Relaxed structures from a DFT study of H2 adsorbed on Si/Ti-terminated C54-TiSi2(131) (axes a < b < c)

They can include metastable forms and reference structures, such as a clean host or a free molecule. Learned potentials proposed many of the starting structures, and made any amorphous part.

A slab (H2Si48Ti24), relaxed in rev-vdW-DF2 with the first 36 atoms held:
74
Lattice="11.2998 0 0 -0.3276 9.7828 0 0 0 22.5" pbc="T T F"
Ti 2.534 0.134 6.02
Si -0.004 1.211 6
Si 8.731 2.317 6.04
Ti 6.192 3.394 6.02
Si 3.653 4.472 6
Si 1.088 5.578 6.04
Ti 9.849 6.655 6.02
Si 7.311 7.733 6
Si 4.746 8.839 6.04
Si 6.667 0.95 6.576
Si 4.103 2.057 6.615
Ti 1.564 3.134 6.596
Si 10.325 4.211 6.576
Si 7.76 5.317 6.615
Ti 5.221 6.395 6.596
Si 2.682 7.472 6.576
Si 0.117 8.578 6.615
Ti 8.879 9.656 6.596
Si 4.083 0.167 8.302
Si 1.518 1.274 8.342
Ti 10.279 2.351 8.322
Si 7.74 3.428 8.302
Si 5.175 4.535 8.342
Ti 2.636 5.612 8.322
Si 0.098 6.689 8.302
Si 8.832 7.796 8.342
Ti 6.294 8.873 8.322
Si 8.189 1.013 8.918
Ti 5.651 2.09 8.898
Si 3.112 3.168 8.878
Si 0.547 4.274 8.918
Ti 9.308 5.351 8.898
Si 6.769 6.428 8.878
Si 4.204 7.535 8.918
Ti 1.666 8.612 8.898
Si 10.427 9.69 8.878
Si 0.514 2.391 10.626
Si 4.172 5.653 10.626
Si 7.829 8.914 10.629
Si 5.604 0.261 10.68
Ti 3.044 1.33 10.682
Si 9.259 3.52 10.683
Ti 6.702 4.591 10.685
Si 1.619 6.781 10.683
Ti 10.36 7.854 10.685
Ti 9.731 1.042 11.209
Si 7.229 2.147 11.183
Ti 2.09 4.301 11.202
Si 10.889 5.408 11.179
Ti 5.744 7.564 11.202
Si 3.245 8.67 11.181
Si 0.951 0.003 11.282
Si 4.609 3.262 11.282
Si 8.265 6.526 11.288
Ti 7.132 0.283 12.89
Si 4.684 1.286 12.902
Ti 10.788 3.544 12.894
Si 8.341 4.544 12.907
Ti 3.149 6.809 12.892
Si 0.699 7.815 12.907
Si 1.978 2.47 12.962
Si 5.631 5.734 12.97
Si 9.293 8.993 12.983
Ti 2.559 0.005 13.448
Ti 6.212 3.266 13.45
Si -0.036 1.054 13.494
Si 8.747 2.103 13.521
Si 3.614 4.318 13.491
Si 1.105 5.38 13.499
Ti 9.876 6.522 13.454
Si 7.276 7.582 13.484
Si 4.769 8.628 13.519
H 9.704 7.174 15.437
H 10.192 6.568 15.534

A slab (H2Si48Ti24), relaxed in rev-vdW-DF2 with the first 36 atoms held:
74
Lattice="11.2998 0 0 -0.3276 9.7828 0 0 0 22.5" pbc="T T F"
Ti 2.534 0.134 6.02
Si -0.004 1.211 6
Si 8.731 2.317 6.04
Ti 6.192 3.394 6.02
Si 3.653 4.472 6
Si 1.088 5.578 6.04
Ti 9.849 6.655 6.02
Si 7.311 7.733 6
Si 4.746 8.839 6.04
Si 6.667 0.95 6.576
Si 4.103 2.057 6.615
Ti 1.564 3.134 6.596
Si 10.325 4.211 6.576
Si 7.76 5.317 6.615
Ti 5.221 6.395 6.596
Si 2.682 7.472 6.576
Si 0.117 8.578 6.615
Ti 8.879 9.656 6.596
Si 4.083 0.167 8.302
Si 1.518 1.274 8.342
Ti 10.279 2.351 8.322
Si 7.74 3.428 8.302
Si 5.175 4.535 8.342
Ti 2.636 5.612 8.322
Si 0.098 6.689 8.302
Si 8.832 7.796 8.342
Ti 6.294 8.873 8.322
Si 8.189 1.013 8.918
Ti 5.651 2.09 8.898
Si 3.112 3.168 8.878
Si 0.547 4.274 8.918
Ti 9.308 5.351 8.898
Si 6.769 6.428 8.878
Si 4.204 7.535 8.918
Ti 1.666 8.612 8.898
Si 10.427 9.69 8.878
Si 0.514 2.392 10.629
Si 4.172 5.652 10.626
Si 7.83 8.914 10.626
Si 5.604 0.259 10.683
Ti 3.045 1.332 10.685
Si 9.261 3.522 10.68
Ti 6.702 4.591 10.682
Si 1.617 6.781 10.683
Ti 10.359 7.852 10.685
Ti 9.729 1.042 11.203
Si 7.23 2.148 11.181
Ti 2.089 4.303 11.208
Si 10.887 5.409 11.182
Ti 5.748 7.562 11.202
Si 3.246 8.67 11.18
Si 0.95 0.004 11.289
Si 4.608 3.264 11.281
Si 8.267 6.523 11.282
Ti 7.134 0.287 12.891
Si 4.685 1.293 12.906
Ti 10.79 3.544 12.89
Si 8.342 4.547 12.902
Ti 3.146 6.806 12.894
Si 0.699 7.806 12.907
Si 1.977 2.472 12.981
Si 5.635 5.731 12.962
Si 9.289 8.995 12.97
Ti 6.217 3.266 13.447
Ti 9.87 6.527 13.449
Ti 2.561 0.001 13.456
Si 11.262 1.061 13.485
Si 8.754 2.107 13.519
Si 3.622 4.315 13.493
Si 1.105 5.365 13.521
Si 7.271 7.579 13.491
Si 4.763 8.641 13.5
H 2.374 0.649 15.445
H 2.89 0.066 15.535

A slab (H2Si48Ti24), relaxed in rev-vdW-DF2 with the first 36 atoms held:
74
Lattice="11.2998 0 0 -0.3276 9.7828 0 0 0 22.5" pbc="T T F"
Ti 2.534 0.134 6.02
Si -0.004 1.211 6
Si 8.731 2.317 6.04
Ti 6.192 3.394 6.02
Si 3.653 4.472 6
Si 1.088 5.578 6.04
Ti 9.849 6.655 6.02
Si 7.311 7.733 6
Si 4.746 8.839 6.04
Si 6.667 0.95 6.576
Si 4.103 2.057 6.615
Ti 1.564 3.134 6.596
Si 10.325 4.211 6.576
Si 7.76 5.317 6.615
Ti 5.221 6.395 6.596
Si 2.682 7.472 6.576
Si 0.117 8.578 6.615
Ti 8.879 9.656 6.596
Si 4.083 0.167 8.302
Si 1.518 1.274 8.342
Ti 10.279 2.351 8.322
Si 7.74 3.428 8.302
Si 5.175 4.535 8.342
Ti 2.636 5.612 8.322
Si 0.098 6.689 8.302
Si 8.832 7.796 8.342
Ti 6.294 8.873 8.322
Si 8.189 1.013 8.918
Ti 5.651 2.09 8.898
Si 3.112 3.168 8.878
Si 0.547 4.274 8.918
Ti 9.308 5.351 8.898
Si 6.769 6.428 8.878
Si 4.204 7.535 8.918
Ti 1.666 8.612 8.898
Si 10.427 9.69 8.878
Si 0.514 2.392 10.626
Si 4.172 5.653 10.629
Si 7.829 8.913 10.626
Si 5.602 0.259 10.683
Ti 3.045 1.33 10.685
Si 9.261 3.52 10.683
Ti 6.703 4.594 10.686
Si 1.619 6.782 10.68
Ti 10.359 7.851 10.682
Ti 9.733 1.04 11.202
Si 7.231 2.148 11.179
Ti 2.087 4.303 11.202
Si 10.887 5.409 11.181
Ti 5.747 7.564 11.209
Si 3.244 8.67 11.183
Si 0.952 0.001 11.282
Si 4.608 3.265 11.288
Si 8.266 6.525 11.282
Ti 7.131 0.283 12.894
Si 4.684 1.284 12.907
Ti 10.792 3.548 12.892
Si 8.342 4.554 12.906
Ti 3.148 6.805 12.89
Si 0.699 7.808 12.903
Si 1.974 2.473 12.97
Si 5.636 5.732 12.983
Si 9.293 8.992 12.962
Ti 2.555 0.005 13.45
Ti 9.875 6.527 13.448
Si 11.257 1.057 13.491
Si 8.748 2.119 13.499
Ti 6.219 3.262 13.455
Si 3.618 4.322 13.484
Si 1.112 5.368 13.519
Si 7.279 7.576 13.494
Si 4.763 8.626 13.521
H 6.07 3.936 15.434
H 6.554 3.328 15.532

A slab (H2Si48Ti24), relaxed in rev-vdW-DF2 with the first 36 atoms held:
74
Lattice="11.2998 0 0 -0.3276 9.7828 0 0 0 22.5" pbc="T T F"
Ti 2.534 0.134 6.02
Si -0.004 1.211 6
Si 8.731 2.317 6.04
Ti 6.192 3.394 6.02
Si 3.653 4.472 6
Si 1.088 5.578 6.04
Ti 9.849 6.655 6.02
Si 7.311 7.733 6
Si 4.746 8.839 6.04
Si 6.667 0.95 6.576
Si 4.103 2.057 6.615
Ti 1.564 3.134 6.596
Si 10.325 4.211 6.576
Si 7.76 5.317 6.615
Ti 5.221 6.395 6.596
Si 2.682 7.472 6.576
Si 0.117 8.578 6.615
Ti 8.879 9.656 6.596
Si 4.083 0.167 8.302
Si 1.518 1.274 8.342
Ti 10.279 2.351 8.322
Si 7.74 3.428 8.302
Si 5.175 4.535 8.342
Ti 2.636 5.612 8.322
Si 0.098 6.689 8.302
Si 8.832 7.796 8.342
Ti 6.294 8.873 8.322
Si 8.189 1.013 8.918
Ti 5.651 2.09 8.898
Si 3.112 3.168 8.878
Si 0.547 4.274 8.918
Ti 9.308 5.351 8.898
Si 6.769 6.428 8.878
Si 4.204 7.535 8.918
Ti 1.666 8.612 8.898
Si 10.427 9.69 8.878
Si 0.515 2.393 10.629
Si 4.172 5.652 10.627
Si 7.829 8.914 10.626
Si 5.605 0.26 10.683
Ti 3.046 1.333 10.687
Si 9.262 3.522 10.68
Ti 6.703 4.591 10.683
Si 1.617 6.782 10.684
Ti 10.359 7.853 10.686
Ti 9.729 1.043 11.201
Si 7.231 2.15 11.181
Ti 2.089 4.303 11.211
Si 10.887 5.411 11.183
Ti 5.748 7.562 11.201
Si 3.247 8.67 11.178
Si 0.951 0.004 11.285
Si 4.609 3.266 11.283
Si 8.267 6.524 11.282
Ti 7.136 0.288 12.892
Si 4.688 1.294 12.903
Ti 10.791 3.547 12.891
Si 8.342 4.548 12.902
Ti 3.147 6.808 12.894
Si 0.699 7.809 12.91
Si 1.981 2.47 12.985
Si 5.634 5.732 12.963
Si 9.289 8.996 12.969
Ti 6.219 3.267 13.449
Ti 9.87 6.528 13.45
Ti 2.564 0.003 13.453
Si 11.254 1.064 13.481
Si 8.756 2.108 13.519
Si 3.623 4.318 13.496
Si 1.105 5.37 13.521
Si 7.271 7.58 13.49
Si 4.766 8.64 13.501
H 2.474 0.739 15.409
H 2.897 0.089 15.527

A slab (H2Si48Ti24), relaxed in rev-vdW-DF2 with the first 36 atoms held:
74
Lattice="11.2998 0 0 -0.3276 9.7828 0 0 0 22.5" pbc="T T F"
Ti 2.534 0.134 6.02
Si -0.004 1.211 6
Si 8.731 2.317 6.04
Ti 6.192 3.394 6.02
Si 3.653 4.472 6
Si 1.088 5.578 6.04
Ti 9.849 6.655 6.02
Si 7.311 7.733 6
Si 4.746 8.839 6.04
Si 6.667 0.95 6.576
Si 4.103 2.057 6.615
Ti 1.564 3.134 6.596
Si 10.325 4.211 6.576
Si 7.76 5.317 6.615
Ti 5.221 6.395 6.596
Si 2.682 7.472 6.576
Si 0.117 8.578 6.615
Ti 8.879 9.656 6.596
Si 4.083 0.167 8.302
Si 1.518 1.274 8.342
Ti 10.279 2.351 8.322
Si 7.74 3.428 8.302
Si 5.175 4.535 8.342
Ti 2.636 5.612 8.322
Si 0.098 6.689 8.302
Si 8.832 7.796 8.342
Ti 6.294 8.873 8.322
Si 8.189 1.013 8.918
Ti 5.651 2.09 8.898
Si 3.112 3.168 8.878
Si 0.547 4.274 8.918
Ti 9.308 5.351 8.898
Si 6.769 6.428 8.878
Si 4.204 7.535 8.918
Ti 1.666 8.612 8.898
Si 10.427 9.69 8.878
Si 0.514 2.391 10.626
Si 4.172 5.653 10.626
Si 7.829 8.914 10.629
Si 5.604 0.261 10.68
Ti 3.044 1.33 10.683
Si 9.259 3.52 10.683
Ti 6.702 4.591 10.685
Si 1.619 6.781 10.683
Ti 10.36 7.854 10.686
Ti 9.731 1.042 11.209
Si 7.229 2.148 11.183
Ti 2.09 4.301 11.202
Si 10.889 5.408 11.179
Ti 5.744 7.564 11.202
Si 3.245 8.67 11.181
Si 0.951 0.003 11.282
Si 4.609 3.262 11.282
Si 8.265 6.526 11.288
Ti 7.132 0.283 12.89
Si 4.684 1.286 12.902
Ti 10.788 3.544 12.894
Si 8.341 4.545 12.907
Ti 3.149 6.809 12.892
Si 0.699 7.815 12.907
Si 1.977 2.47 12.962
Si 5.631 5.734 12.97
Si 9.293 8.993 12.983
Ti 2.56 0.005 13.448
Ti 6.212 3.266 13.45
Si -0.036 1.054 13.494
Si 8.747 2.103 13.521
Si 3.614 4.318 13.491
Si 1.105 5.38 13.499
Ti 9.876 6.522 13.454
Si 7.276 7.582 13.485
Si 4.769 8.628 13.519
H 9.702 7.176 15.437
H 10.193 6.574 15.534
